Relaxed surfaces of IrCu3 (R-3m)

Miller indices refer to the conventional cell with roughly a = 2.6 Å, c = 24.9 Å. A slab's termination, or an adsorbate's site, needn't be the most stable one. Unless it was free, the lattice is the bulk crystal's, which may come from another functional.

A (0001) slab (6 Cu and 2 Ir atoms), relaxed in r2SCAN with the first 4 atoms held:
8
Lattice="2.6227 0 0 -1.3114 2.2714 0 0 0 28.8339" pbc="T T F"
Ir 0 0 5.929
Cu 0 1.514 8.062
Cu 1.311 0.757 10.079
Cu 0 0 12.086
Ir 0 1.514 14.248
Cu 1.311 0.757 16.411
Cu 0 0 18.405
Cu 0 1.514 20.38

A (0001) slab with F added as an adsorbate (42 Cu, 1 F and 14 Ir atoms), relaxed in r2SCAN with the first 28 atoms held:
57
Lattice="-1.3114 6.8141 0 -6.5568 2.2714 0 0 0 28.8339" pbc="T T F"
Ir 0 0 5.929
Ir -3.934 2.271 5.929
Ir -1.311 2.271 5.929
Ir -5.245 4.543 5.929
Ir -2.623 4.543 5.929
Ir -6.557 6.814 5.929
Ir -3.934 6.814 5.929
Cu -2.623 1.514 8.062
Cu -6.557 3.786 8.062
Cu -3.934 3.786 8.062
Cu -1.311 3.786 8.062
Cu -5.245 6.057 8.062
Cu -2.623 6.057 8.062
Cu -6.557 8.328 8.062
Cu -1.311 0.757 10.079
Cu -5.245 3.028 10.079
Cu -2.623 3.028 10.079
Cu -6.557 5.3 10.079
Cu -3.934 5.3 10.079
Cu -1.311 5.3 10.079
Cu -5.245 7.571 10.079
Cu 0 0 12.086
Cu -3.934 2.271 12.086
Cu -1.311 2.271 12.086
Cu -5.245 4.543 12.086
Cu -2.623 4.543 12.086
Cu -6.557 6.814 12.086
Cu -3.934 6.814 12.086
Ir -3.934 3.786 14.234
Ir -1.312 3.787 14.243
Ir -5.246 6.056 14.243
Ir -6.556 8.328 14.243
Ir -2.622 1.515 14.253
Ir -6.557 3.784 14.253
Ir -2.624 6.057 14.253
Cu -1.311 0.757 16.403
Cu -5.235 3.021 16.409
Cu -2.621 3.042 16.409
Cu -6.562 5.296 16.398
Cu -3.946 5.295 16.409
Cu -1.312 5.306 16.398
Cu -5.24 7.569 16.398
Cu -0.011 0.009 18.406
Cu -3.907 2.257 18.404
Cu -1.313 2.257 18.406
Cu -5.271 4.526 18.404
Cu -2.624 4.574 18.404
Cu -6.557 6.814 18.37
Cu -3.921 6.82 18.406
Cu -1.306 3.817 20.335
Cu -5.275 6.046 20.335
Cu -6.533 8.308 20.335
Cu -2.693 1.56 20.417
Cu -6.482 3.823 20.417
Cu -3.934 3.786 20.351
Cu -2.627 5.973 20.417
F -1.311 0.757 21.715

A (0001) slab with F added as an adsorbate (42 Cu, 1 F and 14 Ir atoms), relaxed in r2SCAN with the first 28 atoms held:
57
Lattice="-1.3114 6.8141 0 -6.5568 2.2714 0 0 0 28.8339" pbc="T T F"
Ir 0 0 5.929
Ir -3.934 2.271 5.929
Ir -1.311 2.271 5.929
Ir -5.245 4.543 5.929
Ir -2.623 4.543 5.929
Ir -6.557 6.814 5.929
Ir -3.934 6.814 5.929
Cu -2.623 1.514 8.062
Cu -6.557 3.786 8.062
Cu -3.934 3.786 8.062
Cu -1.311 3.786 8.062
Cu -5.245 6.057 8.062
Cu -2.623 6.057 8.062
Cu -6.557 8.328 8.062
Cu -1.311 0.757 10.079
Cu -5.245 3.028 10.079
Cu -2.623 3.028 10.079
Cu -6.557 5.3 10.079
Cu -3.934 5.3 10.079
Cu -1.311 5.3 10.079
Cu -5.245 7.571 10.079
Cu 0 0 12.086
Cu -3.934 2.271 12.086
Cu -1.311 2.271 12.086
Cu -5.245 4.543 12.086
Cu -2.623 4.543 12.086
Cu -6.557 6.814 12.086
Cu -3.934 6.814 12.086
Ir -2.622 1.514 14.244
Ir -3.935 3.785 14.244
Ir -1.312 3.787 14.244
Ir -5.245 6.057 14.239
Ir -6.557 3.786 14.253
Ir -2.623 6.056 14.253
Ir -6.556 8.328 14.253
Cu -1.309 0.757 16.404
Cu -5.247 3.027 16.404
Cu -2.623 3.028 16.416
Cu -6.557 5.312 16.404
Cu -3.945 5.293 16.404
Cu -1.312 5.302 16.404
Cu -5.235 7.565 16.404
Cu 0 0 18.415
Cu -3.958 2.264 18.4
Cu -1.293 2.255 18.4
Cu -5.269 4.527 18.403
Cu -2.618 4.567 18.4
Cu -6.558 6.842 18.403
Cu -3.909 6.801 18.403
Cu -2.653 1.531 20.342
Cu -3.905 3.803 20.342
Cu -1.311 3.752 20.342
Cu -6.552 3.839 20.422
Cu -2.672 6.034 20.422
Cu -5.245 6.057 20.352
Cu -6.513 8.297 20.422
F 0 0 21.781
